Relaxed structures from a DFT study of the intrinsic stacking fault on (111) in a random fcc Cu0.917Pd0.083 alloy

They can include metastable forms and reference structures, such as a clean host or a free molecule. Learned potentials proposed many of the starting structures, and made any amorphous part.

The alloy (Cu66Pd6), relaxed in r2SCAN:
72
Lattice="7.6599 -4.4225 0 0 8.8449 0 -1.2767 0.7371 12.5261" pbc="T T T"
Cu 3.829 -0.767 1.04
Cu 2.519 5.886 1.013
Cu 5.117 5.871 1.028
Cu 6.392 -0.768 1.067
Cu 0.007 1.466 1.053
Cu 2.514 1.505 1.091
Pd 5.095 1.482 1.055
Cu 1.256 3.7 1.064
Cu 3.795 3.723 1.061
Cu 6.397 3.703 1.067
Cu 0.019 5.901 1.056
Cu 1.269 8.096 1.092
Cu 6.42 -2.233 3.116
Cu 2.55 0.025 3.136
Cu 1.269 2.215 3.137
Cu -0.014 4.432 3.141
Cu 5.113 4.372 3.137
Pd 3.804 6.598 3.121
Cu 0.006 8.84 3.138
Cu 5.124 0.019 3.175
Cu 3.807 2.221 3.188
Cu 6.397 2.224 3.183
Cu 2.512 4.384 3.15
Cu 1.235 6.632 3.154
Cu 1.309 0.725 5.171
Cu 3.826 0.757 5.241
Cu 2.551 2.941 5.24
Cu 5.104 2.935 5.242
Cu 0.056 2.989 5.18
Cu 6.378 5.1 5.176
Cu 1.289 5.177 5.226
Cu 0.01 7.381 5.239
Pd 5.154 -1.471 5.296
Cu 6.421 0.783 5.25
Cu 3.816 5.103 5.26
Cu 2.53 7.379 5.258
Pd 0.023 1.465 7.243
Cu 2.597 1.47 7.306
Cu 5.11 1.47 7.317
Cu 6.364 3.644 7.309
Cu 1.307 3.732 7.306
Cu 3.824 3.664 7.323
Cu 5.066 5.841 7.349
Cu 0.022 5.919 7.322
Cu 2.559 5.901 7.317
Cu 1.302 8.079 7.31
Cu 3.831 -0.733 7.364
Cu 6.421 -0.665 7.354
Cu 2.557 -0.002 9.367
Cu 5.092 0.032 9.41
Cu 3.828 2.208 9.397
Cu 6.378 2.196 9.39
Cu 1.32 2.262 9.369
Cu 2.562 4.445 9.393
Cu 5.085 4.381 9.404
Cu 0.028 4.47 9.412
Cu 1.282 6.641 9.403
Cu 3.793 6.635 9.416
Cu -0.015 8.786 9.379
Pd 6.371 -2.202 9.462
Cu 5.085 -1.466 11.538
Cu 3.857 0.722 11.454
Cu 6.374 0.741 11.498
Pd 1.262 0.753 11.477
Cu 5.111 2.943 11.456
Cu 0 3.012 11.536
Cu 2.553 3.005 11.453
Cu 6.338 5.127 11.536
Cu 1.274 5.174 11.484
Cu 3.828 5.155 11.491
Cu -0.03 7.34 11.476
Cu 2.561 7.343 11.483

The alloy (Cu66Pd6), relaxed in r2SCAN:
72
Lattice="7.6599 -4.4225 0 0 8.8449 0 0 -1.4742 12.5268" pbc="T T T"
Cu 6.387 -3.665 1.029
Pd 6.378 0.723 1.041
Cu 5.092 2.961 0.992
Cu 1.304 5.14 1.042
Cu 3.806 5.164 1.001
Cu 2.529 -1.496 1.069
Cu 5.064 -1.503 1.06
Cu 3.8 0.737 1.074
Cu 1.263 0.751 1.085
Cu 0.026 2.928 1.066
Cu 2.571 2.949 1.062
Cu 0.004 7.395 1.052
Cu 3.801 -2.198 3.136
Cu 6.4 -2.172 3.126
Cu 0.035 -0.002 3.125
Cu 2.551 -0.011 3.133
Cu 3.811 2.165 3.148
Cu 2.511 4.427 3.144
Pd 5.08 4.403 3.11
Cu 1.263 6.623 3.125
Cu 5.085 -0.019 3.18
Cu 1.285 2.221 3.15
Cu 6.387 2.18 3.172
Cu 0.011 4.419 3.18
Cu 2.575 -1.49 5.176
Cu 5.1 -1.461 5.23
Cu 3.83 0.728 5.239
Cu 6.377 0.721 5.239
Cu 1.338 0.776 5.19
Cu 7.659 2.896 5.19
Cu 0.037 2.991 5.242
Cu 2.574 2.967 5.224
Cu 1.285 5.168 5.239
Pd 6.429 -3.675 5.292
Cu 5.093 2.901 5.268
Cu 3.807 5.165 5.259
Pd 1.297 -0.744 7.258
Cu 3.872 -0.742 7.298
Cu 6.386 -0.741 7.308
Cu 7.639 1.434 7.308
Cu 2.588 1.52 7.308
Cu 5.101 1.456 7.32
Cu 1.298 3.705 7.313
Cu 3.834 3.691 7.325
Cu 2.575 5.867 7.311
Cu 5.102 -2.942 7.361
Cu 0.036 1.547 7.351
Cu 6.342 3.64 7.352
Cu 3.828 -2.21 9.365
Cu 6.361 -2.173 9.401
Cu 2.601 0.048 9.379
Cu 5.105 0 9.387
Cu 7.658 -0.015 9.382
Cu 3.845 2.229 9.398
Cu 6.362 2.175 9.4
Cu 1.313 2.255 9.402
Cu 2.554 4.427 9.406
Cu 5.065 4.434 9.419
Cu 1.255 6.572 9.385
Pd 7.641 -4.402 9.471
Cu 5.107 -1.479 11.446
Cu 6.382 0.741 11.442
Cu 0.015 2.934 11.445
Cu 6.352 -3.653 11.544
Pd 2.532 -1.47 11.475
Cu 1.29 0.791 11.538
Cu 3.852 0.769 11.474
Cu 7.615 2.923 11.53
Cu 2.564 2.95 11.476
Cu 5.11 2.962 11.473
Cu 1.247 5.114 11.489
Cu 3.825 5.141 11.483

The alloy (Cu66Pd6), relaxed in r2SCAN:
72
Lattice="7.6599 -4.4225 0 0 8.8449 0 1.2767 0.7371 12.5239" pbc="T T T"
Cu 5.065 -1.476 1.01
Pd 6.385 0.747 1.028
Cu 2.559 2.947 1.044
Cu 5.101 2.993 1.043
Cu 7.689 2.967 1.049
Cu 1.308 5.146 1.035
Cu 3.815 5.148 1.009
Cu 6.39 5.149 1.023
Cu 7.663 -1.503 1.063
Cu 1.267 0.739 1.084
Cu 3.806 0.764 1.078
Cu 2.551 7.343 1.076
Cu 7.692 -2.979 3.115
Cu 3.814 -0.702 3.129
Cu 6.381 -0.704 3.144
Cu 2.547 1.483 3.144
Cu 6.413 3.649 3.133
Cu 1.287 3.692 3.097
Cu 3.816 3.668 3.12
Cu 2.528 5.887 3.137
Pd 5.11 5.898 3.14
Cu 1.287 8.09 3.138
Cu 5.097 1.5 3.153
Cu 7.682 1.477 3.165
Pd 7.669 -1.483 5.24
Cu 1.277 0.676 5.188
Cu 3.85 0.73 5.183
Cu 6.371 0.767 5.23
Cu 7.66 2.933 5.23
Cu 2.596 2.981 5.185
Cu 5.107 2.953 5.225
Cu 1.302 5.191 5.234
Cu 2.559 7.368 5.222
Cu 5.077 -1.456 5.265
Cu 6.378 5.106 5.263
Cu 3.824 5.162 5.263
Cu 7.618 -2.993 7.34
Cu 3.845 -0.768 7.313
Pd 2.57 1.465 7.263
Cu 5.144 1.474 7.305
Cu 7.659 1.47 7.307
Cu 1.295 3.746 7.333
Cu 3.857 3.722 7.318
Cu 6.378 3.666 7.319
Cu 2.561 5.911 7.32
Cu 5.108 5.899 7.323
Cu 1.254 8.065 7.308
Cu 6.378 -0.73 7.351
Cu 6.338 -2.204 9.408
Cu 2.531 -0.061 9.387
Cu 5.102 -0.002 9.362
Cu 7.636 0.037 9.396
Cu 6.381 2.213 9.389
Cu 3.875 2.254 9.393
Cu 5.118 4.435 9.398
Cu 7.637 4.388 9.396
Cu 2.583 4.461 9.399
Cu 1.268 6.619 9.389
Cu 3.827 6.633 9.402
Pd 1.253 2.23 9.465
Cu 6.39 0.737 11.438
Cu 7.658 2.965 11.446
Cu 1.293 5.139 11.446
Cu 5.101 -1.502 11.473
Cu 7.627 -1.451 11.533
Cu 1.238 0.71 11.526
Pd 3.818 0.736 11.485
Cu 2.561 2.994 11.537
Cu 5.136 2.985 11.488
Cu 3.841 5.157 11.477
Cu 6.385 5.17 11.47
Cu 2.53 7.324 11.485

The alloy (Cu66Pd6), relaxed in r2SCAN:
72
Lattice="7.6599 -4.4225 0 0 8.8449 0 -1.2767 0.7371 12.532" pbc="T T T"
Cu 5.057 -1.467 0.99
Pd 6.376 0.753 1.025
Cu 5.091 2.998 1.047
Cu 1.293 5.137 1.04
Cu 3.788 5.135 0.975
Cu 6.391 5.148 1.004
Cu 1.262 0.741 1.088
Cu 3.802 0.763 1.083
Cu -0.004 2.923 1.055
Cu 2.541 2.943 1.051
Cu 2.547 7.341 1.077
Cu 0.024 7.395 1.05
Cu 1.287 -0.743 3.138
Cu 3.806 -0.703 3.142
Cu 6.378 -0.702 3.126
Cu 0.025 1.457 3.111
Cu 2.547 1.474 3.14
Cu 3.786 3.65 3.124
Cu 1.256 3.681 3.13
Cu 6.397 3.653 3.123
Cu 2.499 5.884 3.126
Pd 5.056 5.874 3.056
Cu 5.086 1.498 3.158
Cu 0.009 5.911 3.156
Pd 6.385 -2.18 5.221
Cu 2.55 0.009 5.232
Cu 5.084 0.048 5.223
Cu 1.332 2.227 5.19
Cu 3.836 2.22 5.221
Cu 6.387 2.213 5.223
Cu 2.557 4.429 5.21
Cu 5.092 4.385 5.228
Cu 0.026 4.467 5.226
Cu 1.279 6.63 5.221
Cu 3.781 6.645 5.23
Cu 0.02 8.799 5.185
Cu 3.852 -0.745 7.302
Cu 6.394 -0.683 7.332
Pd 0.092 1.425 7.336
Cu 2.633 1.473 7.303
Cu 5.123 1.482 7.307
Cu 6.381 3.644 7.307
Cu 1.318 3.715 7.307
Cu 3.838 3.685 7.307
Cu 0.013 5.897 7.313
Cu 2.562 5.886 7.313
Cu 5.074 5.874 7.323
Cu 1.324 8.044 7.303
Cu 2.553 0 9.352
Cu 5.08 0.035 9.387
Cu 3.837 2.222 9.392
Cu 6.381 2.192 9.395
Cu 1.344 2.266 9.423
Cu 2.573 4.437 9.398
Cu 5.092 4.393 9.391
Cu 0.031 4.455 9.397
Cu 1.276 6.624 9.401
Cu 3.79 6.645 9.396
Cu -0.014 8.761 9.417
Pd 6.368 -2.195 9.469
Cu 3.837 0.741 11.434
Cu 6.395 0.714 11.448
Cu 5.107 2.97 11.448
Cu 5.071 -1.449 11.527
Pd 1.268 0.735 11.496
Cu 0.006 2.991 11.544
Cu 2.586 2.989 11.505
Cu 1.279 5.15 11.471
Cu 6.349 5.131 11.53
Cu 3.834 5.171 11.466
Cu -0.022 7.316 11.502
Cu 2.546 7.342 11.463

The alloy (Cu66Pd6), relaxed in r2SCAN:
72
Lattice="7.6599 -4.4225 0 0 8.8449 0 0 -1.4742 12.5288" pbc="T T T"
Cu 6.389 -3.7 1.012
Cu 5.066 -1.475 0.997
Pd 6.378 0.749 1.04
Cu 2.543 2.945 1.047
Cu 5.088 2.989 1.044
Cu 1.299 5.143 1.037
Cu 3.8 5.135 0.993
Cu 2.552 -1.505 1.075
Cu 7.659 -1.501 1.056
Cu 1.263 0.74 1.079
Cu 3.803 0.759 1.073
Cu 0.026 7.388 1.051
Pd 5.077 -2.969 3.085
Cu 1.287 -0.741 3.125
Cu 3.821 -0.707 3.123
Cu 6.393 -0.71 3.147
Cu 0.033 1.46 3.109
Cu 2.551 1.48 3.126
Cu 3.794 3.65 3.128
Cu 6.396 3.645 3.118
Cu 1.265 3.694 3.118
Cu 2.512 5.891 3.131
Cu 5.083 1.493 3.165
Cu 0.017 5.913 3.163
Cu 3.806 -2.197 5.235
Cu 0.001 -0.051 5.164
Cu 2.586 -0.003 5.162
Cu 5.102 0.029 5.22
Cu 3.832 2.213 5.228
Cu 6.38 2.203 5.221
Cu 1.335 2.261 5.162
Cu 2.566 4.442 5.205
Cu 5.095 4.375 5.229
Cu 0.036 4.469 5.222
Cu 1.289 6.646 5.22
Pd 6.429 -2.199 5.27
Pd 1.298 0.758 7.236
Cu 6.343 -3.716 7.328
Cu 2.575 -1.494 7.304
Cu 5.098 -1.461 7.338
Cu 3.877 0.741 7.298
Cu 6.394 0.73 7.302
Cu 5.111 2.94 7.311
Cu 7.646 2.909 7.28
Cu 2.589 2.996 7.299
Cu 1.292 5.169 7.295
Cu 3.833 5.161 7.293
Cu 0.024 3.007 7.354
Cu 3.835 -2.223 9.366
Cu 6.366 -2.187 9.387
Cu 2.598 0.02 9.386
Cu 5.105 0.004 9.397
Cu 1.302 2.247 9.414
Cu 3.83 2.215 9.387
Cu 6.357 2.172 9.386
Cu 0 4.424 9.404
Cu 2.546 4.425 9.395
Cu 5.059 4.42 9.398
Cu 1.271 6.584 9.365
Pd 7.645 -4.442 9.46
Cu 5.117 -1.479 11.441
Cu 6.351 -3.673 11.526
Pd 2.541 -1.482 11.486
Cu 1.279 0.775 11.533
Cu 3.851 0.77 11.495
Cu 6.377 0.752 11.454
Cu 0.009 2.928 11.454
Cu 2.559 2.941 11.475
Cu 7.621 2.908 11.533
Cu 5.105 2.95 11.464
Cu 1.255 5.113 11.494
Cu 3.826 5.124 11.473

The alloy (Cu66Pd6), relaxed in r2SCAN:
72
Lattice="7.6599 -4.4225 0 0 8.8449 0 1.2767 0.7371 12.5287" pbc="T T T"
Cu 5.066 -1.473 0.993
Cu 7.664 -1.498 1.048
Pd 6.38 0.752 1.046
Cu 2.535 2.937 1.032
Cu 7.687 2.975 1.041
Cu 1.296 5.149 1.044
Cu 3.781 5.136 1.007
Cu 6.391 5.15 1.006
Cu 1.266 0.745 1.072
Cu 3.807 0.758 1.083
Cu 5.081 2.983 1.056
Cu 2.555 7.341 1.076
Cu 7.693 -2.963 3.104
Cu 3.823 -0.709 3.125
Cu 6.397 -0.714 3.149
Cu 2.55 1.478 3.123
Cu 3.788 3.648 3.129
Cu 6.394 3.643 3.113
Cu 1.269 3.691 3.117
Cu 2.509 5.894 3.14
Pd 5.078 5.876 3.081
Cu 1.286 8.104 3.122
Cu 5.086 1.487 3.173
Cu 7.678 1.494 3.162
Cu 2.585 -0.01 5.161
Cu 5.104 0.021 5.225
Cu 7.698 0.046 5.218
Cu 3.828 2.205 5.224
Cu 6.383 2.203 5.224
Cu 1.333 2.253 5.162
Cu 2.564 4.439 5.211
Cu 5.092 4.371 5.223
Cu 7.655 4.364 5.157
Cu 1.284 6.646 5.225
Cu 3.808 6.64 5.236
Pd 6.428 -2.206 5.273
Pd 1.294 0.729 7.225
Cu 5.108 -1.475 7.346
Cu 7.694 -1.397 7.328
Cu 3.873 0.728 7.292
Cu 6.396 0.737 7.292
Cu 5.1 2.933 7.296
Cu 7.646 2.916 7.301
Cu 2.581 2.988 7.292
Cu 6.338 5.102 7.316
Cu 1.295 5.182 7.296
Cu 3.834 5.154 7.297
Cu 2.579 7.341 7.293
Pd 7.63 -2.927 9.431
Cu 3.825 -0.754 9.358
Cu 6.359 -0.69 9.397
Cu 2.585 1.493 9.363
Cu 5.124 1.487 9.352
Cu 7.672 1.485 9.376
Cu 1.3 3.731 9.388
Cu 3.831 3.679 9.393
Cu 6.36 3.652 9.388
Cu 2.56 5.893 9.381
Cu 5.057 5.881 9.394
Cu 1.302 8.08 9.4
Cu 6.407 0.751 11.44
Cu 7.66 2.977 11.45
Cu 5.111 -1.52 11.46
Cu 7.653 -1.437 11.518
Cu 1.256 0.734 11.515
Pd 3.834 0.727 11.489
Cu 2.523 2.967 11.476
Cu 5.118 2.972 11.491
Cu 3.811 5.137 11.475
Cu 6.349 5.145 11.517
Cu 1.286 5.159 11.453
Cu 2.54 7.328 11.489

The alloy (Cu66Pd6), relaxed in r2SCAN:
72
Lattice="7.6581 -4.4214 0 0 8.8428 0 -1.2764 0.7369 12.5304" pbc="T T T"
Cu 1.309 -0.7 1.047
Cu -0.013 1.461 1.021
Cu 2.579 1.459 1.018
Cu 1.317 3.654 1.008
Cu 3.844 3.688 1.046
Cu 2.618 5.91 1.047
Cu 5.112 -2.945 1.058
Cu 6.384 -0.778 1.058
Cu 3.847 -0.739 1.052
Cu 5.089 1.465 1.081
Cu 6.37 3.725 1.096
Pd 0.056 5.877 1.132
Cu 3.84 -2.202 3.15
Cu 2.585 -0.023 3.126
Cu 5.112 -0.01 3.134
Pd 1.274 2.2 3.135
Cu 3.865 2.215 3.127
Cu 5.095 4.423 3.149
Cu 2.578 4.456 3.097
Cu -0.027 8.803 3.135
Cu 6.344 -2.234 3.151
Cu 6.364 2.212 3.196
Cu -0.046 4.394 3.185
Cu 1.319 6.684 3.184
Cu 5.111 -1.473 5.228
Cu 1.225 0.668 5.193
Cu 3.848 0.724 5.171
Cu 6.346 0.723 5.241
Cu 5.098 2.95 5.23
Cu 2.596 2.956 5.198
Cu 6.364 5.144 5.227
Pd 1.278 5.156 5.249
Cu 3.863 5.18 5.219
Cu -0.04 7.377 5.249
Cu 2.58 -1.44 5.252
Cu -0.03 2.902 5.284
Pd 2.493 1.436 7.236
Cu 5.1 -2.933 7.304
Cu 3.85 -0.76 7.319
Cu 6.378 -0.74 7.325
Cu -0.067 1.448 7.329
Cu 5.126 1.459 7.275
Cu 3.822 3.733 7.274
Cu 6.354 3.68 7.317
Cu 1.232 8.049 7.32
Cu 1.25 3.691 7.372
Cu -0.026 5.892 7.356
Cu 2.569 5.912 7.356
Cu 3.832 -2.2 9.403
Cu 6.373 -2.2 9.4
Cu 2.528 -0.047 9.411
Cu 5.121 -0.023 9.4
Cu 1.219 2.208 9.422
Pd 3.811 2.213 9.373
Cu 6.418 2.209 9.38
Cu -0.003 4.422 9.416
Cu 2.535 4.461 9.418
Cu 5.111 4.482 9.363
Cu 1.278 6.628 9.412
Cu -0.011 8.838 9.4
Cu 6.412 -3.632 11.482
Cu 2.567 -1.465 11.489
Cu 5.107 -1.462 11.485
Cu 1.288 0.74 11.48
Cu 3.822 0.712 11.517
Cu 6.4 0.714 11.47
Cu -0.001 2.952 11.486
Cu 2.515 2.967 11.51
Pd 5.127 3 11.504
Cu 1.282 5.173 11.495
Cu 3.816 5.213 11.493
Cu 0.059 7.386 11.476

The alloy (Cu66Pd6), relaxed in r2SCAN:
72
Lattice="7.6581 -4.4214 0 0 8.8428 0 0 -1.4738 12.5241" pbc="T T T"
Cu 6.387 -3.681 1.043
Cu 7.627 -1.496 1.038
Cu 2.586 -1.447 1.004
Cu 1.275 0.769 1.009
Cu 3.853 0.75 1.017
Cu 3.868 5.149 1.038
Pd 1.273 5.166 1.023
Cu 5.099 -1.485 1.053
Cu 6.352 0.711 1.096
Cu 2.576 2.927 1.057
Cu 5.115 2.97 1.091
Cu 0.037 7.444 1.116
Cu 3.829 -2.248 3.122
Cu 6.364 -2.216 3.129
Pd 2.541 0.005 3.139
Cu 5.135 -0.006 3.137
Cu 1.231 2.237 3.105
Cu 3.874 2.233 3.115
Cu 6.392 2.212 3.148
Cu 2.564 4.428 3.141
Cu 7.615 -4.4 3.166
Cu 7.64 -0.016 3.176
Cu 5.106 4.431 3.155
Cu 1.249 6.605 3.175
Cu 6.375 -3.685 5.239
Cu 2.505 -1.533 5.214
Cu 5.109 -1.495 5.176
Cu 7.617 -1.495 5.224
Cu 3.873 0.735 5.213
Cu 6.376 0.733 5.232
Pd 2.549 2.931 5.233
Cu 7.639 2.941 5.236
Cu 5.143 2.96 5.226
Cu 1.236 5.16 5.24
Cu 3.839 5.181 5.241
Cu 1.24 0.703 5.277
Cu 5.12 -2.978 7.316
Cu 7.654 -2.953 7.319
Cu 1.215 -0.754 7.326
Pd 3.78 -0.773 7.261
Cu 6.404 -0.755 7.278
Cu 5.107 1.516 7.285
Cu 7.636 1.469 7.315
Cu 1.251 3.678 7.338
Cu 3.845 3.694 7.341
Cu 6.379 3.693 7.318
Cu 2.511 5.839 7.316
Cu 2.529 1.479 7.366
Cu 7.657 -4.409 9.404
Cu 3.811 -2.261 9.417
Cu 6.397 -2.246 9.39
Cu 2.505 0.009 9.43
Pd 5.109 0.003 9.406
Cu 1.274 2.212 9.4
Cu 3.821 2.245 9.403
Cu 6.404 2.259 9.382
Cu 0.045 4.421 9.375
Cu 2.561 4.414 9.392
Cu 5.111 4.423 9.402
Cu 1.278 6.638 9.388
Cu 0.001 2.909 11.44
Cu 2.576 2.946 11.449
Cu 1.343 5.198 11.436
Cu 6.382 -3.689 11.483
Cu 2.573 -1.453 11.473
Cu 5.108 -1.518 11.509
Cu 1.281 0.762 11.489
Cu 3.81 0.763 11.516
Cu 5.108 2.978 11.479
Cu 3.845 5.15 11.481
Cu 0.041 7.423 11.474
Pd 6.448 0.764 11.56

The alloy (Cu66Pd6), relaxed in r2SCAN:
72
Lattice="7.6581 -4.4214 0 0 8.8428 0 1.2764 0.7369 12.5254" pbc="T T T"
Cu 5.118 -1.486 1.039
Cu 7.652 -1.509 1.046
Cu 1.27 0.741 0.995
Cu 3.857 0.729 1.009
Cu 2.566 2.95 0.999
Pd 1.271 5.177 1.022
Cu 3.862 5.172 1.034
Cu 6.386 5.152 1.03
Cu 2.582 7.419 1.041
Cu 6.354 0.701 1.091
Cu 5.089 2.959 1.091
Cu 7.677 3.012 1.111
Cu 7.627 -2.957 3.125
Cu 3.86 -0.772 3.128
Cu 6.397 -0.752 3.131
Pd 2.545 1.474 3.111
Cu 5.134 1.46 3.135
Cu 3.831 3.715 3.095
Cu 6.369 3.696 3.145
Cu 2.556 5.926 3.127
Cu 5.128 5.905 3.102
Cu 1.259 8.088 3.148
Cu 7.643 1.491 3.163
Cu 1.261 3.712 3.168
Cu 5.13 -1.451 5.231
Cu 7.667 -1.484 5.227
Cu 3.799 0.688 5.201
Cu 6.398 0.711 5.191
Cu 5.108 2.921 5.172
Cu 7.636 2.947 5.23
Cu 1.245 5.16 5.229
Pd 3.83 5.161 5.24
Cu 6.411 5.17 5.224
Cu 2.513 7.388 5.227
Cu 1.244 0.719 5.256
Cu 2.535 2.916 5.271
Cu 7.65 -2.942 7.323
Cu 3.792 -0.793 7.309
Cu 6.4 -0.77 7.315
Pd 5.056 1.438 7.263
Cu 2.493 1.455 7.323
Cu 7.683 1.458 7.285
Cu 1.274 3.682 7.314
Cu 6.372 3.725 7.276
Cu 2.529 5.897 7.347
Cu 1.25 8.096 7.322
Cu 3.804 3.693 7.361
Cu 5.124 5.909 7.352
Cu 6.385 -2.209 9.412
Cu 5.088 -0.051 9.416
Cu 2.555 0.004 9.386
Cu 7.674 -0.036 9.39
Cu 1.274 2.221 9.395
Cu 3.78 2.219 9.424
Pd 6.388 2.214 9.401
Cu 2.549 4.421 9.4
Cu 5.096 4.454 9.401
Cu 7.676 4.468 9.386
Cu 1.322 6.629 9.388
Cu 3.835 6.629 9.396
Cu 1.275 5.112 11.449
Cu 3.848 5.161 11.444
Cu 2.617 7.413 11.448
Cu 5.115 -1.475 11.491
Cu 7.663 -1.483 11.483
Cu 6.383 0.691 11.504
Cu 1.311 0.784 11.469
Cu 3.849 0.753 11.471
Cu 2.551 2.961 11.478
Cu 5.082 2.966 11.505
Cu 6.375 5.186 11.486
Pd 7.713 2.97 11.565

The alloy (Cu66Pd6), relaxed in r2SCAN:
72
Lattice="7.6581 -4.4214 0 0 8.8428 0 -1.2764 0.7369 12.5204" pbc="T T T"
Cu 2.586 -1.422 1.038
Cu 1.274 0.743 1.01
Cu 3.86 0.733 1.019
Cu -0.018 2.91 1.035
Cu 2.567 2.95 1.004
Cu 6.377 5.146 1.036
Pd 1.274 5.18 1.019
Cu 3.863 5.169 1.032
Cu 5.117 -1.497 1.052
Cu 6.358 0.7 1.101
Cu 5.094 2.958 1.095
Cu 0.019 7.429 1.112
Cu 3.865 -0.758 3.119
Cu 6.377 -0.753 3.138
Cu -0.049 1.454 3.112
Pd 2.556 1.483 3.126
Cu 5.149 1.47 3.144
Cu 1.22 3.69 3.114
Cu 3.858 3.72 3.098
Cu 6.383 3.686 3.15
Cu 2.575 5.938 3.12
Cu 5.107 5.889 3.13
Cu 1.267 8.084 3.134
Cu -0.006 5.902 3.174
Cu 3.841 -2.19 5.216
Cu 6.35 -2.213 5.215
Cu 2.551 -0.056 5.194
Cu -0.001 0 5.224
Cu 5.095 -0.004 5.219
Cu 1.176 2.206 5.193
Cu 3.895 2.206 5.209
Cu 6.397 2.217 5.228
Cu -0.062 4.421 5.228
Pd 2.537 4.416 5.215
Cu 5.144 4.426 5.219
Cu 1.258 6.655 5.227
Pd 2.504 1.454 7.243
Cu 3.835 -0.774 7.315
Cu 6.361 -0.746 7.306
Cu -0.07 1.469 7.312
Cu 5.148 1.458 7.289
Cu 1.224 3.702 7.343
Cu 3.863 3.714 7.318
Cu 6.382 3.679 7.312
Cu 0.002 5.884 7.303
Cu 2.549 5.905 7.339
Cu 5.092 5.896 7.309
Cu 1.244 8.062 7.313
Cu 6.374 -2.202 9.395
Cu 0.005 0.011 9.387
Cu 2.533 -0.048 9.414
Cu 5.116 -0.042 9.391
Cu 1.227 2.22 9.417
Pd 3.832 2.199 9.412
Cu 6.434 2.207 9.375
Cu -0.011 4.422 9.389
Cu 2.538 4.446 9.392
Cu 5.133 4.464 9.391
Cu 1.281 6.628 9.391
Cu 3.827 6.626 9.406
Cu 6.382 0.691 11.442
Cu 1.293 5.159 11.434
Cu 0.065 7.416 11.441
Cu 6.418 -3.637 11.477
Cu 2.563 -1.478 11.486
Cu 5.106 -1.49 11.479
Cu 3.832 0.684 11.517
Cu 1.298 0.756 11.469
Cu 0 2.96 11.473
Cu 2.528 2.966 11.508
Cu 3.819 5.181 11.479
Pd 5.161 2.966 11.561

The alloy (Cu66Pd6), relaxed in r2SCAN:
72
Lattice="7.6581 -4.4214 0 0 8.8428 0 0 -1.4738 12.5248" pbc="T T T"
Cu 6.378 -3.696 1.042
Cu 5.115 -1.498 1.046
Cu 7.643 -1.517 1.037
Cu 2.584 -1.427 1.034
Cu 1.271 0.737 1.003
Cu 3.859 0.732 1.007
Cu 2.568 2.948 0.997
Pd 1.268 5.173 1.028
Cu 3.861 5.172 1.029
Cu 6.356 0.696 1.095
Cu 5.09 2.961 1.089
Cu 0.012 7.423 1.108
Cu 7.623 -2.966 3.124
Cu 5.111 -2.945 3.131
Cu 1.259 -0.762 3.129
Cu 3.861 -0.756 3.109
Cu 6.384 -0.755 3.126
Pd 2.556 1.478 3.113
Cu 5.145 1.476 3.13
Cu 1.227 3.682 3.129
Cu 3.853 3.728 3.091
Cu 6.375 3.69 3.148
Cu 2.572 5.944 3.121
Cu 7.642 1.481 3.177
Cu 7.646 -4.426 5.21
Cu 3.846 -2.175 5.209
Cu 6.388 -2.216 5.208
Cu 2.514 -0.045 5.184
Cu 5.124 -0.008 5.164
Cu 7.619 -0.006 5.22
Cu 3.874 2.239 5.181
Cu 6.379 2.219 5.228
Pd 2.547 4.434 5.212
Cu 5.138 4.442 5.216
Cu 1.243 6.657 5.227
Cu 1.246 2.181 5.251
Pd 3.787 0.752 7.232
Cu 6.378 -3.689 7.3
Cu 2.524 -1.51 7.306
Cu 5.118 -1.514 7.265
Cu 7.646 -1.476 7.307
Cu 1.219 0.723 7.306
Cu 6.405 0.744 7.279
Cu 2.516 2.976 7.34
Cu 5.112 2.987 7.302
Cu 7.645 2.952 7.305
Cu 1.251 5.172 7.332
Cu 3.842 5.17 7.328
Cu 7.651 -4.426 9.396
Cu 3.808 -2.254 9.396
Cu 6.398 -2.265 9.39
Cu 2.504 -0.007 9.406
Pd 5.105 -0.041 9.401
Cu 1.276 2.199 9.382
Cu 3.816 2.241 9.408
Cu 6.398 2.24 9.378
Cu 0.045 4.41 9.384
Cu 2.559 4.426 9.391
Cu 5.106 4.416 9.402
Cu 1.271 6.639 9.398
Cu 0.003 2.894 11.444
Cu 2.564 2.949 11.442
Cu 6.384 -3.707 11.485
Cu 2.575 -1.46 11.468
Cu 5.11 -1.535 11.518
Cu 1.276 0.741 11.476
Cu 3.805 0.749 11.499
Cu 5.097 2.969 11.481
Cu 1.338 5.199 11.453
Cu 3.839 5.154 11.484
Cu 0.03 7.407 11.483
Pd 6.432 0.749 11.563
